Relaxed structures: Fm-3m NaCl(100) on Fm-3m LaN(100)

1 cell of NaCl(100) on 1 of LaN(100), with [01-1] along [011]; the film is strained by −4.7% and −4.7% in the plane and +2.0% along its normal. The learned potential PET-MAD placed the film on the substrate, for up to three pairs of terminations. DFT then relaxed up to 6 Å on each side of the interface, with the rest of the substrate held and the rest of the film rigid, and the same atoms of each slab alone.

The interface (7 Cl, 9 La, 9 N and 7 Na atoms), relaxed in r2SCAN+rVV10:
32
Lattice="3.7406 0 0 0 3.7406 0 0 0 56" pbc="T T F"
La 0.002 0.002 7.588
N 1.864 1.858 7.682
N 3.737 0.003 10.034
La 1.873 1.87 10.115
La 0 0 12.71
N 1.87 1.87 12.71
N 0 0 15.355
La 1.87 1.87 15.355
La 0 0 18
N 1.87 1.87 18
N 0 0 20.645
La 1.87 1.87 20.645
La 0 0 23.29
N 1.87 1.87 23.29
La 1.877 1.872 25.96
N 3.737 3.74 26.019
N 1.821 1.868 28.434
La 0.017 0.003 28.53
Na 1.844 1.872 31.306
Cl 3.712 0.001 31.572
Cl 1.839 1.875 34.298
Na 3.71 0.004 34.369
Cl 3.709 0.005 37.164
Na 1.839 1.876 37.164
Na 3.709 0.005 39.994
Cl 1.839 1.876 39.994
Cl 3.709 0.005 42.824
Na 1.839 1.876 42.824
Cl 1.844 1.877 45.638
Na 3.714 0.007 45.678
Na 1.842 1.876 48.415
Cl 3.714 0.005 48.544

The strained slab of Fm-3m NaCl(100) alone (7 Cl and 7 Na atoms), relaxed in r2SCAN+rVV10:
14
Lattice="3.7406 0 0 0 3.7406 0 0 0 30.24" pbc="T T F"
Cl 3.695 0.016 6.574
Na 1.824 1.886 6.712
Na 3.694 0.017 9.431
Cl 1.823 1.886 9.477
Cl 3.695 0.018 12.286
Na 1.825 1.889 12.286
Na 3.695 0.018 15.116
Cl 1.825 1.889 15.116
Cl 3.695 0.018 17.946
Na 1.825 1.889 17.946
Na 3.7 0.02 20.8
Cl 1.83 1.89 20.76
Na 1.828 1.889 23.537
Cl 3.7 0.018 23.666
